Relaxed surfaces of Ca4CoO6 (R-3c)

Miller indices refer to the conventional cell with roughly a = 9.2 Å, c = 11.2 Å. A slab's termination, or an adsorbate's site, needn't be the most stable one. Unless it was free, the lattice is the bulk crystal's, which may come from another functional.

A (11-20) slab with H added as an adsorbate (16 Ca, 4 Co, 1 H and 24 O atoms, net moment 3 μB), relaxed in r2SCAN+U with the first 15 atoms held:
45
Lattice="6.4272 0 0 0.0692 9.0553 0 0 0 22.955" pbc="T T F"
O 6.017 5.558 6.417
O 3.739 8.013 6.416
Ca 5.499 0.617 6.49
Ca 4.189 3.904 6.493
Ca 1.666 6.788 6.891
O 3.619 1.684 6.996
O 6.066 2.835 7.005
O 2.068 4.537 7.339
O 1.262 9.037 7.341
Ca 1.631 2.259 7.754
Co 0.126 4.523 7.897
Ca 4.88 6.788 7.92
Co 3.206 9.052 7.894
O 4.697 4.586 8.571
O 5.063 8.991 8.565
O 0.452 6.142 8.917
O 2.877 7.434 8.898
Ca 4.83 2.259 9.255
O 2.645 1.037 9.448
O 0.61 3.481 9.457
Ca 0.819 8.49 9.643
Ca 2.532 5.095 9.672
Ca 5.764 5.087 10.815
Ca 4.026 8.473 10.791
O 5.879 1.042 10.994
O 3.789 3.42 10.982
Ca 1.604 2.262 11.166
O 3.676 6.218 11.563
O 6.154 7.435 11.556
O 1.86 9.015 11.904
O 1.427 4.601 11.951
Co 6.369 0.015 12.544
Co 3.353 4.49 12.571
Ca 1.706 6.799 12.575
Ca 4.782 2.234 12.699
O 4.47 9.045 13.101
O 5.233 4.563 13.232
O 0.374 1.692 13.428
Ca 4.964 6.863 13.523
O 2.856 2.845 13.663
Ca 2.271 0.649 13.999
Ca 0.852 3.829 13.953
O 0.543 8.045 14.043
O 2.783 5.68 14.311
H 3.234 5.087 14.92

A (11-20) slab with H added as an adsorbate (16 Ca, 4 Co, 1 H and 24 O atoms, net moment 1 μB), relaxed in r2SCAN+U with the first 15 atoms held:
45
Lattice="6.4272 0 0 0.0692 9.0553 0 0 0 22.955" pbc="T T F"
O 6.017 5.558 6.417
O 3.739 8.013 6.416
Ca 5.499 0.617 6.49
Ca 4.189 3.904 6.493
Ca 1.666 6.788 6.891
O 3.619 1.684 6.996
O 6.066 2.835 7.005
O 2.068 4.537 7.339
O 1.262 9.037 7.341
Ca 1.631 2.259 7.754
Co 0.126 4.523 7.897
Ca 4.88 6.788 7.92
Co 3.206 9.052 7.894
O 4.697 4.586 8.571
O 5.063 8.991 8.565
O 0.465 6.129 8.875
O 2.874 7.439 8.919
Ca 4.856 2.269 9.278
O 0.615 3.473 9.444
O 2.662 1.045 9.452
Ca 2.501 5.097 9.632
Ca 0.779 8.48 9.667
Ca 5.704 5.091 10.798
Ca 3.983 8.49 10.819
O 3.787 3.473 11.015
O 5.871 1.161 11.117
Ca 1.679 2.278 11.126
O 6.036 7.31 11.402
O 3.577 6.136 11.559
O 1.422 4.566 11.907
O 1.788 9.04 11.926
Co 3.258 4.515 12.544
Ca 1.57 6.801 12.516
Co 6.323 8.986 12.539
Ca 4.815 2.29 12.809
O 5.236 4.536 13.132
O 4.427 9.048 13.178
O 2.717 2.772 13.382
Ca 4.79 6.75 13.547
Ca 2.238 0.609 13.975
O 2.731 5.558 14.036
Ca 0.967 4.002 14.074
O 0.447 8.023 14.058
O 0.202 1.845 14.34
H 6.188 1.115 14.792

A (11-20) slab with H added as an adsorbate (16 Ca, 4 Co, 1 H and 24 O atoms, net moment 3 μB), relaxed in r2SCAN+U with the first 15 atoms held:
45
Lattice="6.4272 0 0 0.0692 9.0553 0 0 0 22.955" pbc="T T F"
O 6.017 5.558 6.417
O 3.739 8.013 6.416
Ca 5.499 0.617 6.49
Ca 4.189 3.904 6.493
Ca 1.666 6.788 6.891
O 3.619 1.684 6.996
O 6.066 2.835 7.005
O 2.068 4.537 7.339
O 1.262 9.037 7.341
Ca 1.631 2.259 7.754
Co 0.126 4.523 7.897
Ca 4.88 6.788 7.92
Co 3.206 9.052 7.894
O 4.697 4.586 8.571
O 5.063 8.991 8.565
O 0.461 6.131 8.885
O 2.872 7.434 8.912
Ca 4.853 2.263 9.286
O 2.66 1.05 9.435
O 0.61 3.469 9.443
Ca 2.501 5.084 9.637
Ca 0.789 8.471 9.66
Ca 5.698 5.076 10.812
Ca 3.93 8.488 10.834
O 3.783 3.456 11.015
O 5.864 1.157 11.148
Ca 1.668 2.254 11.129
O 6.026 7.322 11.443
O 3.586 6.11 11.561
O 1.415 4.563 11.901
O 1.848 8.998 11.854
Co 3.252 4.494 12.544
Ca 1.599 6.785 12.525
Co 6.306 8.927 12.536
Ca 4.786 2.264 12.831
O 5.225 4.513 13.139
O 4.358 8.997 13.233
O 2.693 2.765 13.374
Ca 4.768 6.736 13.584
Ca 2.239 0.574 13.95
O 2.727 5.526 14.041
Ca 0.948 3.987 14.067
O 0.474 8.024 14.066
O 0.179 1.809 14.296
H 6.17 1.09 14.771

A (11-20) slab with H added as an adsorbate (16 Ca, 4 Co, 1 H and 24 O atoms, net moment 1 μB), relaxed in r2SCAN+U with the first 15 atoms held:
45
Lattice="6.4272 0 0 0.0692 9.0553 0 0 0 22.955" pbc="T T F"
O 6.017 5.558 6.417
O 3.739 8.013 6.416
Ca 5.499 0.617 6.49
Ca 4.189 3.904 6.493
Ca 1.666 6.788 6.891
O 3.619 1.684 6.996
O 6.066 2.835 7.005
O 2.068 4.537 7.339
O 1.262 9.037 7.341
Ca 1.631 2.259 7.754
Co 0.126 4.523 7.897
Ca 4.88 6.788 7.92
Co 3.206 9.052 7.894
O 4.697 4.586 8.571
O 5.063 8.991 8.565
O 0.457 6.135 8.896
O 2.878 7.435 8.919
Ca 4.86 2.258 9.269
O 2.66 1.044 9.449
O 0.612 3.475 9.445
Ca 2.51 5.088 9.637
Ca 0.788 8.492 9.675
Ca 5.716 5.091 10.803
Ca 3.996 8.498 10.821
O 3.792 3.462 10.996
O 5.871 1.111 11.073
Ca 1.658 2.253 11.128
O 6.059 7.383 11.488
O 3.628 6.116 11.562
O 1.441 4.566 11.897
O 1.793 9.012 11.914
Co 3.286 4.491 12.542
Ca 1.622 6.786 12.535
Co 6.365 8.968 12.55
Ca 4.796 2.243 12.724
O 5.257 4.486 13.122
O 4.464 9.006 13.168
O 2.722 2.735 13.371
Ca 4.864 6.749 13.563
Ca 2.303 0.523 13.953
O 0.21 1.631 14.038
Ca 0.972 3.955 14.022
O 2.761 5.507 14.039
O 0.479 7.946 14.063
H 6.211 0.985 14.625

A (11-20) slab with H added as an adsorbate (16 Ca, 4 Co, 1 H and 24 O atoms, net moment 1 μB), relaxed in r2SCAN+U with the first 15 atoms held:
45
Lattice="6.4272 0 0 0.0692 9.0553 0 0 0 22.955" pbc="T T F"
O 6.017 5.558 6.417
O 3.739 8.013 6.416
Ca 5.499 0.617 6.49
Ca 4.189 3.904 6.493
Ca 1.666 6.788 6.891
O 3.619 1.684 6.996
O 6.066 2.835 7.005
O 2.068 4.537 7.339
O 1.262 9.037 7.341
Ca 1.631 2.259 7.754
Co 0.126 4.523 7.897
Ca 4.88 6.788 7.92
Co 3.206 9.052 7.894
O 4.697 4.586 8.571
O 5.063 8.991 8.565
O 0.455 6.143 8.908
O 2.883 7.426 8.917
Ca 4.841 2.253 9.275
O 0.618 3.479 9.436
O 2.657 1.053 9.46
Ca 2.511 5.082 9.653
Ca 0.817 8.501 9.663
Ca 5.738 5.108 10.737
Ca 4.011 8.495 10.82
O 5.883 1.055 11.016
O 3.86 3.483 11.053
Ca 1.596 2.278 11.241
O 3.674 6.112 11.606
O 6.077 7.425 11.552
O 1.852 8.947 11.885
O 1.165 4.545 11.97
Co 3.247 4.486 12.56
Ca 1.635 6.72 12.562
Co 6.438 9.039 12.564
Ca 4.899 2.269 12.752
O 4.438 0.002 13.129
O 0.448 1.641 13.466
O 2.904 2.774 13.506
Ca 4.887 6.834 13.574
O 5.346 4.487 13.893
Ca 2.318 0.577 13.959
O 0.527 7.997 14.041
Ca 1.094 3.865 14.124
O 2.806 5.521 14.1
H 4.56 4.458 14.464

A (11-20) slab with H added as an adsorbate (16 Ca, 4 Co, 1 H and 24 O atoms, net moment 1 μB), relaxed in r2SCAN+U with the first 15 atoms held:
45
Lattice="6.4272 0 0 0.0692 9.0553 0 0 0 22.955" pbc="T T F"
O 6.017 5.558 6.417
O 3.739 8.013 6.416
Ca 5.499 0.617 6.49
Ca 4.189 3.904 6.493
Ca 1.666 6.788 6.891
O 3.619 1.684 6.996
O 6.066 2.835 7.005
O 2.068 4.537 7.339
O 1.262 9.037 7.341
Ca 1.631 2.259 7.754
Co 0.126 4.523 7.897
Ca 4.88 6.788 7.92
Co 3.206 9.052 7.894
O 4.697 4.586 8.571
O 5.063 8.991 8.565
O 0.446 6.14 8.92
O 2.878 7.429 8.904
Ca 4.836 2.26 9.261
O 2.654 1.042 9.457
O 0.607 3.477 9.456
Ca 2.528 5.081 9.681
Ca 0.814 8.492 9.655
Ca 5.734 5.097 10.757
Ca 4.013 8.468 10.79
O 5.881 1.03 10.992
O 3.84 3.481 11.008
Ca 1.63 2.265 11.207
O 3.669 6.139 11.58
O 6.1 7.411 11.566
O 1.418 4.573 11.934
O 1.844 8.979 11.899
Co 3.255 4.508 12.546
Ca 1.679 6.768 12.587
Co 6.425 9.051 12.556
Ca 4.825 2.227 12.667
O 4.392 -0.001 13.099
O 0.393 1.694 13.446
O 2.877 2.803 13.492
O 5.187 4.485 13.495
Ca 4.842 6.877 13.537
Ca 2.274 0.631 13.968
O 0.505 8.028 14.05
Ca 1.086 3.88 14.062
O 2.805 5.525 14.107
H 4.559 4.472 14.246

A (11-20) slab with H added as an adsorbate (16 Ca, 4 Co, 1 H and 24 O atoms, net moment 1 μB), relaxed in r2SCAN+U with the first 15 atoms held:
45
Lattice="6.4272 0 0 0.0692 9.0553 0 0 0 22.955" pbc="T T F"
O 6.017 5.558 6.417
O 3.739 8.013 6.416
Ca 5.499 0.617 6.49
Ca 4.189 3.904 6.493
Ca 1.666 6.788 6.891
O 3.619 1.684 6.996
O 6.066 2.835 7.005
O 2.068 4.537 7.339
O 1.262 9.037 7.341
Ca 1.631 2.259 7.754
Co 0.126 4.523 7.897
Ca 4.88 6.788 7.92
Co 3.206 9.052 7.894
O 4.697 4.586 8.571
O 5.063 8.991 8.565
O 0.449 6.142 8.92
O 2.881 7.427 8.912
Ca 4.833 2.261 9.246
O 2.64 1.025 9.441
O 0.618 3.487 9.469
Ca 0.808 8.499 9.64
Ca 2.528 5.069 9.66
Ca 5.712 5.068 10.822
Ca 4.022 8.501 10.792
O 3.792 3.389 10.927
O 5.877 1.049 10.994
Ca 1.64 2.279 11.167
O 3.645 6.165 11.615
O 6.093 7.456 11.554
O 1.843 9.027 11.896
O 1.446 4.629 12.006
Co 6.341 0.03 12.548
Ca 1.659 6.836 12.532
Co 3.319 4.523 12.586
Ca 4.781 2.274 12.662
O 4.397 0.025 13.091
O 5.214 4.557 13.189
O 0.369 1.707 13.436
O 2.843 2.9 13.597
Ca 4.902 6.866 13.587
Ca 2.276 0.649 13.969
Ca 0.839 3.823 13.972
O 0.515 8.052 14.054
O 2.796 6.139 14.46
H 2.202 6.593 15.067

A (11-20) slab with H added as an adsorbate (16 Ca, 4 Co, 1 H and 24 O atoms, net moment 3 μB), relaxed in r2SCAN+U with the first 15 atoms held:
45
Lattice="6.4272 0 0 0.0692 9.0553 0 0 0 22.955" pbc="T T F"
O 6.017 5.558 6.417
O 3.739 8.013 6.416
Ca 5.499 0.617 6.49
Ca 4.189 3.904 6.493
Ca 1.666 6.788 6.891
O 3.619 1.684 6.996
O 6.066 2.835 7.005
O 2.068 4.537 7.339
O 1.262 9.037 7.341
Ca 1.631 2.259 7.754
Co 0.126 4.523 7.897
Ca 4.88 6.788 7.92
Co 3.206 9.052 7.894
O 4.697 4.586 8.571
O 5.063 8.991 8.565
O 0.455 6.142 8.916
O 2.88 7.433 8.912
Ca 4.839 2.26 9.248
O 2.647 1.038 9.447
O 0.612 3.473 9.448
Ca 0.811 8.505 9.638
Ca 2.524 5.079 9.663
Ca 5.764 5.076 10.827
Ca 4.031 8.487 10.801
O 5.882 1.056 11.004
O 3.819 3.42 10.966
Ca 1.612 2.28 11.172
O 6.102 7.46 11.547
O 3.662 6.172 11.603
O 1.4 4.608 11.921
O 1.855 9.018 11.892
Co 3.36 4.474 12.548
Ca 1.665 6.802 12.483
Co 6.364 0.015 12.555
Ca 4.83 2.253 12.706
O 4.421 0.01 13.115
O 5.271 4.569 13.23
O 0.406 1.696 13.447
O 2.861 2.907 13.579
Ca 4.919 6.834 13.589
Ca 2.292 0.641 13.973
Ca 0.865 3.876 13.962
O 0.559 8.015 14.048
O 2.738 5.973 14.401
H 2.128 6.518 14.913

A (11-20) slab with H added as an adsorbate (16 Ca, 4 Co, 1 H and 24 O atoms, net moment 1 μB), relaxed in r2SCAN+U with the first 15 atoms held:
45
Lattice="6.4272 0 0 0.0692 9.0553 0 0 0 22.955" pbc="T T F"
O 6.017 5.558 6.417
O 3.739 8.013 6.416
Ca 5.499 0.617 6.49
Ca 4.189 3.904 6.493
Ca 1.666 6.788 6.891
O 3.619 1.684 6.996
O 6.066 2.835 7.005
O 2.068 4.537 7.339
O 1.262 9.037 7.341
Ca 1.631 2.259 7.754
Co 0.126 4.523 7.897
Ca 4.88 6.788 7.92
Co 3.206 9.052 7.894
O 4.697 4.586 8.571
O 5.063 8.991 8.565
O 0.454 6.142 8.919
O 2.878 7.438 8.902
Ca 4.832 2.267 9.27
O 2.653 1.045 9.444
O 0.608 3.477 9.449
Ca 0.822 8.488 9.634
Ca 2.547 5.08 9.682
Ca 5.762 5.074 10.823
Ca 4.04 8.486 10.801
O 5.906 1.057 10.988
Ca 1.615 2.277 11.124
O 3.826 3.413 11.066
O 3.697 6.162 11.511
O 6.124 7.466 11.561
O 1.544 4.578 11.905
O 1.892 9.006 11.89
Co 6.406 0.032 12.533
Ca 1.709 6.789 12.539
Co 3.392 4.603 12.56
Ca 4.904 2.287 12.705
O 4.434 0.05 13.119
O 5.295 4.58 13.169
O 0.553 1.798 13.359
Ca 4.882 6.829 13.565
Ca 0.945 4.013 13.938
Ca 2.292 0.574 14.007
O 3.064 2.973 13.953
O 0.569 8.084 14.036
O 2.856 5.649 14.07
H 3.466 3.605 14.571

A (11-20) slab with H added as an adsorbate (16 Ca, 4 Co, 1 H and 24 O atoms, net moment 3 μB), relaxed in r2SCAN+U with the first 15 atoms held:
45
Lattice="6.4272 0 0 0.0692 9.0553 0 0 0 22.955" pbc="T T F"
O 6.017 5.558 6.417
O 3.739 8.013 6.416
Ca 5.499 0.617 6.49
Ca 4.189 3.904 6.493
Ca 1.666 6.788 6.891
O 3.619 1.684 6.996
O 6.066 2.835 7.005
O 2.068 4.537 7.339
O 1.262 9.037 7.341
Ca 1.631 2.259 7.754
Co 0.126 4.523 7.897
Ca 4.88 6.788 7.92
Co 3.206 9.052 7.894
O 4.697 4.586 8.571
O 5.063 8.991 8.565
O 0.462 6.128 8.889
O 2.882 7.43 8.918
Ca 4.852 2.251 9.244
O 2.664 1.07 9.434
O 0.616 3.487 9.466
Ca 2.52 5.082 9.643
Ca 0.81 8.478 9.677
Ca 5.742 5.113 10.789
Ca 4.013 8.523 10.813
O 5.845 1.064 10.991
O 3.773 3.454 11.037
Ca 1.593 2.237 11.177
O 6.124 7.312 11.497
O 3.656 6.097 11.577
O 1.933 9.009 11.837
O 1.518 4.601 11.959
Ca 1.692 6.849 12.531
Co 6.364 0.012 12.588
Co 3.341 4.518 12.564
Ca 4.815 2.216 12.729
O 5.201 4.533 13.146
O 4.405 9.027 13.197
O 0.426 1.812 13.49
Ca 4.973 6.874 13.511
O 2.91 2.974 13.603
Ca 2.283 0.638 13.965
Ca 0.862 3.873 13.96
O 0.575 7.999 14.075
O 2.858 5.615 14.204
H 3.29 4.994 14.802

A (11-20) slab with H added as an adsorbate (16 Ca, 4 Co, 1 H and 24 O atoms, net moment 1 μB), relaxed in r2SCAN+U with the first 15 atoms held:
45
Lattice="6.4272 0 0 0.0692 9.0553 0 0 0 22.955" pbc="T T F"
O 6.017 5.558 6.417
O 3.739 8.013 6.416
Ca 5.499 0.617 6.49
Ca 4.189 3.904 6.493
Ca 1.666 6.788 6.891
O 3.619 1.684 6.996
O 6.066 2.835 7.005
O 2.068 4.537 7.339
O 1.262 9.037 7.341
Ca 1.631 2.259 7.754
Co 0.126 4.523 7.897
Ca 4.88 6.788 7.92
Co 3.206 9.052 7.894
O 4.697 4.586 8.571
O 5.063 8.991 8.565
O 0.45 6.142 8.913
O 2.878 7.437 8.905
Ca 4.834 2.266 9.257
O 2.655 1.044 9.452
O 0.605 3.471 9.455
Ca 0.817 8.495 9.641
Ca 2.525 5.092 9.68
Ca 5.741 5.067 10.815
Ca 4.03 8.475 10.788
O 5.874 1.04 10.998
O 3.795 3.467 11.002
Ca 1.635 2.276 11.17
O 6.147 7.433 11.547
O 3.676 6.171 11.575
O 1.472 4.613 11.913
O 1.86 9.009 11.893
Co 6.367 0.008 12.547
Co 3.33 4.509 12.541
Ca 1.707 6.798 12.547
Ca 4.795 2.253 12.688
O 4.476 9.032 13.103
O 5.223 4.523 13.185
O 0.376 1.68 13.44
Ca 4.965 6.821 13.485
O 2.854 2.861 13.551
Ca 0.867 3.835 13.898
Ca 2.289 0.658 13.967
O 0.556 8.018 14.037
O 2.823 5.567 14.195
H 3.29 4.984 14.802

A (11-20) slab with H added as an adsorbate (16 Ca, 4 Co, 1 H and 24 O atoms, net moment 1 μB), relaxed in r2SCAN+U with the first 15 atoms held:
45
Lattice="6.4272 0 0 0.0692 9.0553 0 0 0 22.955" pbc="T T F"
O 6.017 5.558 6.417
O 3.739 8.013 6.416
Ca 5.499 0.617 6.49
Ca 4.189 3.904 6.493
Ca 1.666 6.788 6.891
O 3.619 1.684 6.996
O 6.066 2.835 7.005
O 2.068 4.537 7.339
O 1.262 9.037 7.341
Ca 1.631 2.259 7.754
Co 0.126 4.523 7.897
Ca 4.88 6.788 7.92
Co 3.206 9.052 7.894
O 4.697 4.586 8.571
O 5.063 8.991 8.565
O 0.459 6.136 8.918
O 2.868 7.445 8.875
Ca 4.839 2.25 9.279
O 2.649 1.048 9.443
O 0.608 3.479 9.454
Ca 0.829 8.48 9.637
Ca 2.551 5.101 9.655
Ca 5.77 5.082 10.818
Ca 4.056 8.485 10.801
O 5.902 1.049 11.016
Ca 1.586 2.238 11.13
O 3.832 3.362 11.115
O 3.726 6.271 11.411
O 6.18 7.439 11.553
O 1.555 4.52 11.935
O 1.908 9.005 11.909
Co 0 0.003 12.548
Co 3.427 4.587 12.528
Ca 1.751 6.773 12.518
Ca 4.876 2.229 12.817
O 4.524 9.038 13.132
O 5.342 4.525 13.17
O 0.545 1.743 13.391
Ca 4.948 6.806 13.542
Ca 1.025 3.909 13.988
O 0.594 8.015 14.037
Ca 2.297 0.509 14.077
O 2.884 5.566 14.058
O 3.057 2.668 14.344
H 3.501 3.401 14.789

A (11-20) slab (16 Ca, 4 Co and 24 O atoms), relaxed in r2SCAN+U with the first 15 atoms held:
44
Lattice="6.4272 0 0 0.0692 9.0553 0 0 0 22.955" pbc="T T F"
O 6.017 5.558 6.417
O 3.739 8.013 6.416
Ca 5.499 0.617 6.49
Ca 4.189 3.904 6.493
Ca 1.666 6.788 6.891
O 3.619 1.684 6.996
O 6.066 2.835 7.005
O 2.068 4.537 7.339
O 1.262 9.037 7.341
Ca 1.631 2.259 7.754
Co 0.126 4.523 7.897
Ca 4.88 6.788 7.92
Co 3.206 9.052 7.894
O 4.697 4.586 8.571
O 5.063 8.991 8.565
O 0.454 6.141 8.908
O 2.879 7.434 8.908
Ca 4.845 2.26 9.258
O 2.657 1.048 9.452
O 0.608 3.473 9.453
Ca 2.522 5.079 9.651
Ca 0.811 8.497 9.652
Ca 5.736 5.079 10.802
Ca 4.025 8.496 10.803
O 5.869 1.048 11.001
O 3.82 3.473 11.003
Ca 1.632 2.26 11.198
O 3.667 6.142 11.545
O 6.093 7.434 11.544
O 1.484 4.585 11.887
O 1.849 8.99 11.887
Ca 1.667 6.788 12.535
Co 3.339 4.523 12.558
Co 6.42 9.052 12.558
Ca 4.845 2.26 12.701
O 5.282 4.537 13.115
O 4.476 9.037 13.114
O 0.407 1.683 13.455
O 2.854 2.835 13.454
Ca 4.88 6.786 13.565
Ca 2.286 0.616 13.963
Ca 0.978 3.904 13.965
O 2.806 5.56 14.039
O 0.527 8.014 14.038
